Relaxed structures from a DFT study of an N dangling bond (backed by three Ga) near the interface of Al2SiO5 on GaN(0001)

They can include metastable forms and reference structures, such as a clean host or a free molecule. Learned potentials proposed many of the starting structures, and made any amorphous part.

A reaction's end (Al30Ga75H5N75O76Si15, charge +1), relaxed in r2SCAN:
276
Lattice="11.4785 0 0 -0.4415 11.47 0 0.5053 -0.5656 23.5528" pbc="T T T"
N 3.579 0.925 0.018
N 0.467 1.667 0.041
N 8.051 5.547 0.039
N 10.279 7.846 0.03
N 7.232 8.62 0.046
N 0.991 10.135 0.02
N 2.685 3.97 0.066
N 9.379 10.875 0.07
Ga 8.446 0.71 0.517
Ga 5.371 1.495 0.505
Ga 3.645 7.535 0.536
Ga 10.68 3.006 0.62
Ga 7.546 3.721 0.571
Ga 4.494 4.526 0.584
Ga 1.384 5.288 0.59
Ga 9.883 6.021 0.582
Ga 0.581 8.333 0.629
Ga 5.838 9.844 0.573
Ga 2.813 10.554 0.585
Ga 2.24 2.195 0.682
Ga 6.68 6.859 0.658
Ga 8.94 9.084 0.717
Ga -0.332 11.38 0.708
N 8.465 0.686 2.483
N 5.389 1.45 2.477
N 7.59 3.74 2.515
N 4.502 4.503 2.544
N 1.41 5.295 2.542
N 9.814 6.035 2.531
N 3.611 7.558 2.519
N 5.84 9.883 2.53
N 2.753 10.618 2.543
N 2.287 2.195 2.6
N 10.682 2.982 2.564
N 6.716 6.816 2.59
N 0.558 8.33 2.562
N 8.946 9.099 2.629
N -0.348 11.38 2.621
Ga 6.707 0.189 3.176
Ga 3.636 0.925 3.195
Ga 0.523 1.703 3.24
Ga 8.909 2.467 3.173
Ga 5.82 3.231 3.169
Ga 2.737 4.002 3.185
Ga 11.133 4.766 3.2
Ga 8.041 5.527 3.18
Ga 4.936 6.289 3.181
Ga 1.875 7.058 3.217
Ga 10.272 7.813 3.218
Ga 7.155 8.603 3.213
Ga 4.073 9.34 3.177
Ga 1 10.112 3.227
Ga 9.352 10.896 3.224
N 6.718 0.185 5.131
N 3.628 0.933 5.149
N 8.923 2.465 5.123
N 5.83 3.234 5.12
N 2.739 3.993 5.14
N 11.141 4.761 5.142
N 8.048 5.526 5.131
N 4.944 6.292 5.13
N 4.069 9.35 5.136
N 0.535 1.698 5.183
N 1.867 7.061 5.161
N 10.268 7.826 5.162
N 7.157 8.596 5.157
N 0.987 10.12 5.172
N 9.365 10.891 5.165
Ga 11.575 -0.088 5.824
Ga 8.483 0.691 5.792
Ga 5.389 1.457 5.779
Ga 2.308 2.212 5.806
Ga 10.687 2.98 5.783
Ga 7.596 3.738 5.764
Ga 4.505 4.511 5.772
Ga 1.428 5.273 5.79
Ga 9.818 6.037 5.774
Ga 6.708 6.801 5.768
Ga 3.639 7.569 5.795
Ga 0.556 8.341 5.819
Ga 8.927 9.099 5.793
Ga 5.827 9.867 5.79
Ga 2.754 10.619 5.816
N 8.499 0.689 7.74
N 5.383 1.465 7.724
N 10.698 2.98 7.731
N 7.601 3.735 7.716
N 4.502 4.513 7.723
N 1.436 5.277 7.736
N 9.833 6.039 7.713
N 6.705 6.798 7.716
N 3.644 7.565 7.739
N 8.934 9.093 7.744
N 5.826 9.869 7.742
N 11.57 -0.093 7.788
N 2.306 2.207 7.774
N 0.571 8.358 7.772
N 2.75 10.617 7.779
Ga 6.717 0.198 8.34
Ga 8.053 5.535 8.308
Ga 3.641 0.924 8.407
Ga 0.524 1.7 8.391
Ga 8.938 2.477 8.371
Ga 5.823 3.251 8.362
Ga 2.751 4.007 8.393
Ga 11.153 4.761 8.358
Ga 4.945 6.283 8.399
Ga 1.89 7.058 8.391
Ga 10.277 7.823 8.36
Ga 7.157 8.58 8.36
Ga 4.07 9.328 8.427
Ga 9.353 10.867 8.42
Ga 0.993 10.139 8.465
N 8.078 5.549 10.234
N 6.715 0.227 10.263
N 8.952 2.493 10.333
N 5.818 3.269 10.312
N 11.171 4.758 10.309
N 1.901 7.055 10.326
N 10.313 7.813 10.297
N 7.15 8.568 10.302
N 3.643 0.918 10.378
N 0.506 1.697 10.357
N 2.743 4.008 10.364
N 4.941 6.262 10.358
N 4.072 9.3 10.383
N 9.317 10.856 10.402
N 0.986 10.174 10.48
Ga 8.445 0.713 10.947
Ga 5.409 1.467 10.932
Ga 2.291 2.206 10.884
Ga 7.603 3.798 10.855
Ga 9.835 6.042 10.856
Ga 6.722 6.777 10.89
Ga 0.586 8.327 10.94
Ga 5.849 9.883 10.891
Ga 11.496 -0.061 11.04
Ga 10.703 3.011 10.981
Ga 4.502 4.511 11.045
Ga 1.433 5.303 10.966
Ga 8.917 9.016 11.002
Ga 3.644 7.523 11.116
Ga 2.819 10.596 11.114
H 9.04 8.646 12.482
O 6.018 10.345 12.603
O 7.591 3.825 12.709
O 9.795 5.68 12.703
O 6.84 6.389 12.676
O 0.977 8.215 12.75
O 8.362 1.073 12.82
O 5.469 1.815 12.799
O 2.247 2.079 12.75
O 11.109 0.374 12.902
O 11.111 3.168 12.89
O 4.16 4.165 12.921
O 1.185 5.468 12.871
O 3.585 7.072 12.9
O 3.302 10.474 12.889
Al 7.13 2.25 13.399
Al 0.625 1.789 13.519
Al 11.137 4.845 13.505
Al 8.203 5.418 13.516
Al 3.879 2.245 13.591
Al 2.17 6.655 13.798
Al 9.525 0.168 13.852
O 8.16 10.08 14.003
Si 6.47 10.073 14.085
Si 0.577 8.843 14.182
Al 6.351 7.041 14.27
Si 2.878 10.819 14.387
Si 4.284 4.768 14.455
O 10.519 8.861 14.5
O 1.337 10.236 14.469
O 8.127 7.023 14.612
O 5.952 8.65 14.623
O 3.486 0.918 14.678
Al 8.85 8.614 14.832
O 8.813 4.48 14.897
O 5.562 5.606 14.861
O 7.182 2.391 15.072
O 4.128 3.246 15.131
O 2.944 5.492 15.118
O 1.212 7.576 15.081
O 6.51 -0.282 15.153
O 0.802 1.776 15.196
O 11.204 5.32 15.277
O 9.762 0.728 15.441
O 3.569 10.292 15.848
Si 9.783 4.843 16.066
Al 0.125 6.823 16.406
O 8.615 9.203 16.412
Al 1.115 0.929 16.604
Si 6.753 2.438 16.563
Al 5.193 11.066 16.631
Al 3.767 2.362 16.71
O 5.394 1.506 16.839
O 9.67 6.227 16.943
O 0.794 10.669 16.926
Al 9.488 1.134 17.028
Al 2.741 5.035 16.984
O 1.681 3.57 17.085
O 10.105 3.581 17.06
O 6.658 3.881 17.225
O 2.746 1.037 17.316
O 1.443 6.218 17.439
O 11.177 8.221 17.363
Al 2.675 10.674 17.398
O 7.835 1.596 17.534
O 4.026 3.875 17.705
O 3.87 6.607 17.735
O 6.684 6.804 17.707
O 6.531 10.117 17.738
Al 11.669 3.279 17.838
Si 8.128 9.661 17.819
O 11.265 1.405 17.905
Si 0.417 9.468 17.971
O 9.386 -0.328 18.226
Al 8.403 6.771 18.185
O 2.041 9.082 18.203
O 4.23 10.825 18.212
Si 5.311 6.907 18.527
Al 2.395 7.342 18.473
Al 5.571 4.084 18.567
O 8.421 8.444 18.842
O 8.787 5.328 19.239
Al 5.448 10.073 19.215
O 11.251 10.188 19.233
Al 10.762 0.132 19.272
O 4.972 8.314 19.291
Al 7.495 1.695 19.366
O 11.293 3.993 19.438
O 9.12 2.52 19.534
O 5.417 5.579 19.545
O 6.205 2.826 19.632
Si 9.65 4.079 19.618
O 7.086 0.044 19.917
O 2.029 6.954 20.081
O 10.68 0.905 20.91
O 5.338 10.048 21.088
O 1.746 -0.386 21.282
O 1.437 2.558 21.26
O 2.34 4.744 21.269
O 9.35 7.339 21.282
O 6.372 7.508 21.335
O 8.04 9.902 21.346
O 7.593 1.871 21.359
O 4.609 2.636 21.395
O 9.879 3.834 21.362
Al 0.524 4.241 21.4
O 11.564 5.948 21.374
O 0.243 8.617 21.43
O 2.931 9.015 21.355
Si 6.232 2.924 21.523
O 6.761 4.459 21.49
Al 5.722 5.871 21.487
Si 2.508 6.37 21.491
O 4.108 6.676 21.468
Al 4.629 8.448 21.521
Si 6.739 10.832 21.482
Al 9.355 2.02 21.55
Al 7.922 8.185 21.702
Al 0.853 0.986 21.75
Al 3.052 3.211 21.781
Si 10.844 7.303 21.818
Si 1.52 9.574 21.799
H 9.53 4.434 22.056
H 4.04 0.356 22.55
H 8.206 5.046 22.627
H 9.882 10.235 22.604
N 7.164 -0.339 23.264
N 2.311 6.519 23.323
N 9.441 1.921 23.427
N 6.298 2.697 23.413
N 11.664 4.159 23.413
N 5.487 5.715 23.507
N 4.628 8.735 23.485

A reaction's end (Al30Ga75H5N75O76Si15, charge +1), relaxed in r2SCAN:
276
Lattice="11.4785 0 0 -0.4415 11.47 0 0.5053 -0.5656 23.5528" pbc="T T T"
N 3.611 0.932 0.049
N 7.265 8.585 0.015
N 1.038 10.143 0.04
N 0.487 1.671 0.061
N 2.716 3.965 0.114
N 8.082 5.561 0.07
N 10.327 7.848 0.059
N 9.413 10.874 0.071
N 4.976 6.272 0.339
Ga 8.496 0.738 0.491
Ga 5.414 1.494 0.495
Ga 7.58 3.735 0.546
Ga 9.897 6.01 0.626
Ga 3.62 7.583 0.632
Ga 5.915 9.849 0.585
Ga 2.842 10.584 0.632
Ga 2.254 2.19 0.714
Ga 10.705 3.012 0.652
Ga 4.484 4.437 0.747
Ga 1.449 5.309 0.658
Ga 6.777 6.853 0.718
Ga 0.623 8.34 0.671
Ga 8.967 9.086 0.713
Ga -0.303 11.384 0.72
N 8.496 0.696 2.473
N 5.423 1.447 2.481
N 7.614 3.749 2.518
N 5.88 9.881 2.54
N 2.308 2.195 2.634
N 10.71 2.988 2.595
N 1.451 5.305 2.603
N 9.844 6.045 2.574
N 6.759 6.82 2.644
N 3.633 7.582 2.592
N 0.586 8.339 2.599
N 8.969 9.104 2.629
N 2.784 10.625 2.577
N -0.321 11.38 2.635
N 4.518 4.482 2.664
Ga 6.744 0.193 3.18
Ga 3.669 0.935 3.217
Ga 8.93 2.474 3.18
Ga 5.867 3.215 3.207
Ga 11.161 4.773 3.229
Ga 8.075 5.521 3.217
Ga 4.968 6.296 3.221
Ga 10.294 7.824 3.242
Ga 7.19 8.608 3.246
Ga 4.11 9.359 3.218
Ga 9.373 10.902 3.228
Ga 0.542 1.701 3.263
Ga 2.746 3.992 3.256
Ga 1.896 7.071 3.273
Ga 1.025 10.121 3.256
N 6.739 0.185 5.138
N 8.941 2.467 5.134
N 3.65 0.937 5.17
N 0.551 1.697 5.203
N 5.857 3.229 5.153
N 2.749 3.992 5.195
N 11.158 4.765 5.17
N 8.067 5.526 5.164
N 4.964 6.299 5.166
N 1.883 7.069 5.206
N 10.284 7.835 5.184
N 7.177 8.603 5.184
N 4.094 9.361 5.168
N 1.006 10.126 5.197
N 9.382 10.893 5.172
Ga 11.588 -0.087 5.842
Ga 8.501 0.693 5.802
Ga 5.412 1.453 5.799
Ga 2.322 2.207 5.832
Ga 10.702 2.981 5.797
Ga 7.62 3.737 5.789
Ga 4.527 4.512 5.792
Ga 1.44 5.279 5.823
Ga 9.835 6.044 5.795
Ga 6.729 6.807 5.793
Ga 3.659 7.578 5.824
Ga 0.568 8.35 5.847
Ga 8.945 9.106 5.816
Ga 5.85 9.875 5.817
Ga 2.772 10.626 5.841
N 8.507 0.689 7.749
N 5.395 1.46 7.74
N 10.707 2.979 7.744
N 7.615 3.736 7.735
N 4.513 4.516 7.739
N 9.841 6.045 7.733
N 6.717 6.805 7.737
N 11.577 -0.094 7.803
N 2.313 2.204 7.792
N 1.442 5.284 7.762
N 3.653 7.574 7.763
N 0.575 8.365 7.795
N 8.942 9.096 7.763
N 5.837 9.873 7.765
N 2.757 10.619 7.8
Ga 8.061 5.538 8.322
Ga 6.729 0.198 8.364
Ga 3.651 0.927 8.419
Ga 0.531 1.698 8.403
Ga 8.947 2.474 8.383
Ga 5.833 3.249 8.367
Ga 2.759 4.007 8.396
Ga 11.158 4.761 8.367
Ga 4.953 6.288 8.409
Ga 1.896 7.068 8.407
Ga 10.285 7.828 8.383
Ga 7.167 8.586 8.385
Ga 9.359 10.87 8.433
Ga 4.079 9.336 8.452
Ga 0.999 10.142 8.487
N 8.075 5.551 10.246
N 6.719 0.225 10.287
N 8.953 2.49 10.34
N 5.819 3.265 10.309
N 11.167 4.754 10.313
N 1.898 7.065 10.338
N 10.313 7.814 10.319
N 7.151 8.574 10.327
N 3.645 0.925 10.382
N 0.507 1.69 10.365
N 2.74 4.007 10.359
N 4.94 6.27 10.363
N 4.072 9.312 10.407
N 9.314 10.856 10.405
N 0.985 10.172 10.503
Ga 5.409 1.468 10.94
Ga 2.291 2.208 10.885
Ga 7.6 3.793 10.851
Ga 1.434 5.304 10.949
Ga 9.833 6.039 10.858
Ga 6.718 6.781 10.897
Ga 5.85 9.888 10.926
Ga 8.451 0.713 10.967
Ga 10.702 3.004 10.976
Ga 4.504 4.513 11.021
Ga 0.585 8.327 10.968
Ga 8.92 9.023 11.024
Ga 11.486 -0.068 11.051
Ga 3.643 7.53 11.121
Ga 2.816 10.612 11.123
H 9.061 8.691 12.507
O 5.968 10.338 12.646
O 7.564 3.823 12.699
O 9.781 5.66 12.7
O 6.818 6.397 12.683
O 8.353 1.071 12.834
O 5.458 1.812 12.804
O 2.24 2.067 12.752
O 1.163 5.479 12.836
O 0.947 8.203 12.795
O 11.074 0.356 12.898
O 11.106 3.147 12.882
O 4.159 4.171 12.872
O 3.549 7.102 12.902
O 3.284 10.594 12.902
Al 7.121 2.252 13.403
Al 0.607 1.756 13.499
Al 11.142 4.825 13.466
Al 8.178 5.431 13.49
Al 3.873 2.256 13.577
Al 2.104 6.699 13.766
Al 9.499 0.161 13.894
O 8.111 10.082 14.033
Si 6.427 10.065 14.127
Si 0.532 8.857 14.223
Al 6.351 7.045 14.29
Si 4.245 4.795 14.394
Si 2.846 10.868 14.406
O 10.477 8.95 14.533
O 1.323 10.246 14.457
O 8.133 7.046 14.595
O 3.46 0.975 14.742
O 5.915 8.638 14.661
O 5.505 5.633 14.847
O 8.667 4.483 14.886
Al 8.817 8.641 14.874
O 2.873 5.484 15.015
O 7.163 2.306 15.082
O 4.103 3.28 15.086
O 1.115 7.558 15.11
O 6.465 -0.312 15.214
O 0.755 1.636 15.165
O 11.157 5.221 15.237
O 9.711 0.692 15.493
O 3.52 10.297 15.845
Si 9.727 4.727 15.993
Al 11.53 6.735 16.442
O 8.541 9.176 16.465
Al 0.982 0.77 16.575
Al 3.563 2.295 16.583
Si 6.666 2.391 16.552
Al 5.56 -0.361 16.669
O 5.282 1.496 16.828
O 10.046 3.331 16.808
O 1.665 3.472 16.821
Al 2.677 4.969 16.832
O 9.69 6.088 16.928
O 0.688 10.523 16.89
Al 9.451 1.343 17.019
O 6.537 3.866 17.133
O 2.619 0.935 17.292
O 1.427 6.136 17.395
O 3.847 6.58 17.393
O 6.757 6.823 17.446
Al 2.585 10.609 17.383
O 11.1 8.099 17.469
O 7.752 1.633 17.582
Al 11.658 3.227 17.639
O 3.879 3.798 17.652
O 11.264 1.381 17.884
Si 8.119 9.697 17.881
O 6.517 10.187 17.871
Si 0.345 9.382 18.011
Al 8.432 6.756 18.133
Si 5.306 6.88 18.096
O 9.365 -0.308 18.234
O 1.991 9.012 18.178
O 4.144 10.766 18.215
Al 5.427 3.963 18.441
Al 2.44 7.28 18.354
O 8.376 8.414 18.864
O 11.304 4.191 19.041
O 4.913 8.16 19.014
Al 5.304 9.855 19.125
O 5.368 5.589 19.173
O 11.225 10.184 19.248
Al 10.726 0.146 19.271
O 8.776 5.351 19.259
Al 7.554 1.903 19.444
O 9.208 2.613 19.438
O 6.117 2.891 19.635
Si 9.789 4.168 19.623
O 2.233 6.918 19.988
O 7.407 0.331 20.224
Al 5.611 6.049 20.834
O 10.69 0.943 20.904
O 5.476 9.979 20.931
O 6.406 7.524 21.231
O 1.768 -0.354 21.304
O 1.431 2.588 21.328
O 10.208 3.901 21.25
O 2.428 4.713 21.321
O 9.478 7.24 21.293
O 7.7 2.463 21.363
O 0.313 8.642 21.438
O 2.998 9.091 21.352
O 8.132 9.799 21.366
Al 9.456 2.238 21.515
O 4.584 2.421 21.451
O 0.457 6.065 21.48
Si 2.45 6.346 21.476
O 4.127 6.703 21.53
Si 6.869 10.777 21.459
Si 6.131 3.008 21.555
Al 0.528 4.243 21.604
O 6.173 4.631 21.569
Al 8.007 8.088 21.653
Al 4.641 8.49 21.659
Al 0.836 1.004 21.755
Al 3.085 3.17 21.82
Si 1.573 9.618 21.819
Si 10.958 7.318 21.863
H 4.061 0.389 22.581
H 8.578 5.05 22.604
H 9.913 10.235 22.604
H 5.566 5.51 22.903
N 7.212 -0.351 23.235
N 9.484 1.953 23.414
N 2.372 6.538 23.381
N 6.295 2.727 23.453
N 11.723 4.188 23.525
N 4.677 8.76 23.538

A reaction's end (Al30Ga75H5N75O76Si15, charge +1), relaxed in r2SCAN:
276
Lattice="11.4785 0 0 -0.4415 11.47 0 0.5053 -0.5656 23.5528" pbc="T T T"
N 3.6 0.934 0.013
N 8.085 5.558 0.029
N 7.246 8.624 0.017
N 1.003 10.146 0.032
N 0.479 1.67 0.056
N 2.698 3.969 0.078
N 10.287 7.85 0.069
N 9.395 10.876 0.065
Ga 8.475 0.724 0.492
Ga 5.397 1.497 0.485
Ga 3.643 7.537 0.517
Ga 7.614 3.708 0.553
Ga 4.501 4.517 0.579
Ga 1.422 5.305 0.636
Ga 6.704 6.868 0.615
Ga 5.853 9.845 0.551
Ga 2.825 10.562 0.589
Ga 2.251 2.194 0.688
Ga 10.705 3.008 0.653
Ga 9.906 6.019 0.653
Ga 0.596 8.344 0.663
Ga 8.942 9.094 0.72
Ga -0.321 11.386 0.719
N 8.483 0.695 2.468
N 5.411 1.457 2.455
N 7.612 3.749 2.496
N 4.523 4.504 2.533
N 3.633 7.56 2.508
N 5.858 9.886 2.511
N 2.77 10.623 2.544
N 2.305 2.197 2.606
N 10.702 2.986 2.591
N 1.438 5.299 2.579
N 9.838 6.046 2.582
N 6.734 6.814 2.554
N 0.575 8.34 2.589
N 8.956 9.106 2.631
N -0.334 11.384 2.631
Ga 6.727 0.193 3.161
Ga 3.658 0.929 3.192
Ga 8.925 2.47 3.175
Ga 5.845 3.234 3.158
Ga 2.762 4.001 3.195
Ga 11.158 4.769 3.227
Ga 8.055 5.534 3.184
Ga 4.957 6.293 3.169
Ga 1.899 7.068 3.23
Ga 10.287 7.83 3.24
Ga 7.166 8.602 3.202
Ga 4.091 9.343 3.169
Ga 1.017 10.123 3.239
Ga 9.362 10.904 3.226
Ga 0.542 1.704 3.253
N 6.731 0.187 5.118
N 3.645 0.936 5.145
N 8.935 2.47 5.124
N 5.846 3.236 5.109
N 2.757 3.994 5.146
N 8.058 5.53 5.131
N 4.96 6.295 5.12
N 7.168 8.597 5.147
N 4.084 9.353 5.129
N 0.551 1.7 5.192
N 11.157 4.764 5.162
N 1.883 7.067 5.171
N 10.281 7.836 5.178
N 1.002 10.127 5.181
N 9.376 10.896 5.166
Ga 11.586 -0.086 5.832
Ga 8.493 0.694 5.792
Ga 5.405 1.46 5.774
Ga 2.325 2.213 5.81
Ga 10.699 2.981 5.791
Ga 7.609 3.742 5.766
Ga 4.523 4.515 5.77
Ga 1.447 5.277 5.797
Ga 9.829 6.043 5.779
Ga 6.719 6.806 5.769
Ga 3.656 7.573 5.795
Ga 0.571 8.347 5.829
Ga 8.935 9.105 5.797
Ga 5.84 9.871 5.784
Ga 2.77 10.623 5.817
N 8.507 0.692 7.738
N 5.393 1.466 7.718
N 10.707 2.981 7.736
N 7.611 3.738 7.714
N 4.514 4.516 7.718
N 1.447 5.279 7.741
N 9.841 6.043 7.717
N 6.715 6.802 7.714
N 3.657 7.568 7.737
N 8.941 9.098 7.746
N 5.837 9.873 7.735
N 11.578 -0.093 7.792
N 2.317 2.208 7.775
N 0.58 8.361 7.779
N 2.76 10.619 7.779
Ga 6.726 0.2 8.342
Ga 8.062 5.539 8.309
Ga 3.652 0.926 8.406
Ga 0.534 1.7 8.394
Ga 8.945 2.478 8.373
Ga 5.832 3.252 8.36
Ga 2.764 4.008 8.392
Ga 11.163 4.764 8.359
Ga 4.955 6.285 8.399
Ga 1.902 7.062 8.392
Ga 10.285 7.828 8.365
Ga 7.165 8.585 8.361
Ga 4.081 9.332 8.426
Ga 9.359 10.871 8.424
Ga 1.002 10.141 8.472
N 8.083 5.552 10.233
N 6.72 0.228 10.266
N 8.957 2.493 10.332
N 5.823 3.268 10.305
N 11.177 4.759 10.309
N 1.908 7.058 10.325
N 10.317 7.816 10.302
N 7.154 8.572 10.3
N 3.648 0.919 10.374
N 0.513 1.695 10.357
N 2.751 4.008 10.36
N 4.948 6.263 10.356
N 4.08 9.303 10.379
N 9.318 10.86 10.401
N 0.99 10.172 10.487
Ga 7.606 3.797 10.849
Ga 5.412 1.468 10.933
Ga 2.297 2.207 10.884
Ga 9.839 6.043 10.855
Ga 6.726 6.783 10.887
Ga 0.592 8.325 10.947
Ga 5.854 9.886 10.898
Ga 11.496 -0.063 11.045
Ga 8.448 0.716 10.959
Ga 10.707 3.009 10.975
Ga 4.511 4.511 11.042
Ga 1.444 5.303 10.96
Ga 8.92 9.022 11.006
Ga 3.651 7.527 11.114
Ga 2.826 10.597 11.111
H 9.036 8.669 12.488
O 6.021 10.342 12.61
O 2.245 2.088 12.748
O 7.577 3.833 12.697
O 9.798 5.677 12.703
O 6.844 6.412 12.675
O 8.356 1.084 12.831
O 5.461 1.817 12.795
O 0.971 8.187 12.761
O 11.096 0.372 12.9
O 11.11 3.16 12.883
O 4.171 4.167 12.914
O 1.196 5.46 12.864
O 3.584 7.084 12.895
O 3.317 10.472 12.881
Al 7.119 2.262 13.402
Al 0.622 1.779 13.509
Al 11.149 4.837 13.483
Al 8.193 5.432 13.502
Al 3.876 2.247 13.599
Al 2.162 6.669 13.787
Al 9.514 0.178 13.877
O 8.146 10.091 14.024
Si 6.459 10.08 14.1
Si 0.561 8.832 14.189
Al 6.357 7.051 14.277
Si 4.29 4.773 14.444
O 1.341 10.223 14.437
Si 2.879 10.814 14.376
O 10.504 8.892 14.493
O 8.133 7.037 14.618
O 5.945 8.655 14.64
O 3.47 0.913 14.667
O 8.745 4.476 14.879
O 5.572 5.605 14.851
Al 8.843 8.633 14.857
O 7.113 2.404 15.076
O 4.105 3.26 15.136
O 2.96 5.518 15.1
O 1.167 7.551 15.088
O 6.485 -0.275 15.163
O 0.785 1.728 15.186
O 11.19 5.249 15.266
O 9.738 0.74 15.462
O 3.557 10.281 15.837
Si 9.758 4.754 16.026
Al 0.105 6.753 16.423
O 8.63 9.21 16.441
Al 5.606 -0.378 16.64
Al 1.056 0.807 16.557
Si 6.672 2.434 16.566
Al 3.616 2.384 16.721
O 5.309 1.518 16.848
O 10.104 3.362 16.852
O 1.779 3.503 16.945
Al 2.78 5.034 16.95
O 0.747 10.563 16.867
Al 9.504 1.38 16.992
O 9.687 6.101 16.965
O 6.611 3.878 17.236
O 2.678 0.967 17.298
O 1.467 6.17 17.409
O 11.157 8.128 17.418
Al 2.651 10.631 17.382
O 7.785 1.611 17.52
Al 0.245 3.237 17.681
O 3.895 6.585 17.715
O 4 3.866 17.753
O 6.703 6.745 17.772
Si 8.148 9.695 17.847
O 6.535 10.125 17.771
O 11.309 1.386 17.874
Si 0.389 9.412 17.969
O 9.362 -0.284 18.248
Al 8.436 6.73 18.226
O 2.028 9.05 18.177
O 4.206 10.802 18.209
Al 2.402 7.319 18.433
Si 5.311 6.887 18.543
Al 5.543 4.07 18.582
O 8.431 8.433 18.846
O 11.331 4.106 19.143
Al 10.762 0.143 19.241
Al 5.432 10.052 19.204
O 11.251 10.185 19.212
O 8.82 5.304 19.286
O 4.954 8.294 19.289
Al 7.571 1.726 19.356
O 9.183 2.542 19.447
Si 9.778 4.091 19.641
O 5.371 5.554 19.595
O 6.246 2.854 19.677
O 7.089 0.11 19.972
O 2.043 6.983 20.04
O 10.694 0.899 20.896
O 5.362 10.027 21.066
O 1.746 -0.356 21.291
O 7.695 1.989 21.345
O 1.41 2.578 21.308
O 10.128 3.83 21.281
O 2.327 4.738 21.295
O 9.394 7.267 21.308
O 6.362 7.488 21.325
O 2.921 9.077 21.339
O 8.053 9.857 21.319
O 4.61 2.688 21.385
Al 9.47 2.138 21.522
Si 6.242 2.851 21.487
O 6.766 4.494 21.477
Al 5.591 5.925 21.465
O 0.318 6.043 21.487
Si 2.366 6.369 21.487
O 4.009 6.719 21.492
Al 4.583 8.467 21.517
O 0.221 8.663 21.458
Si 6.767 10.801 21.463
Al 0.466 4.238 21.573
Al 7.941 8.14 21.662
Al 0.833 0.997 21.756
Al 3.032 3.222 21.792
Si 1.514 9.609 21.81
Si 10.879 7.325 21.868
H 7.272 4.631 22.299
H 4.04 0.35 22.546
H 8.834 5.076 22.59
H 9.91 10.233 22.599
N 7.191 -0.33 23.234
N 9.491 1.932 23.418
N 6.33 2.712 23.372
N 2.315 6.528 23.371
N 11.694 4.178 23.513
N 5.495 5.704 23.465
N 4.636 8.743 23.477
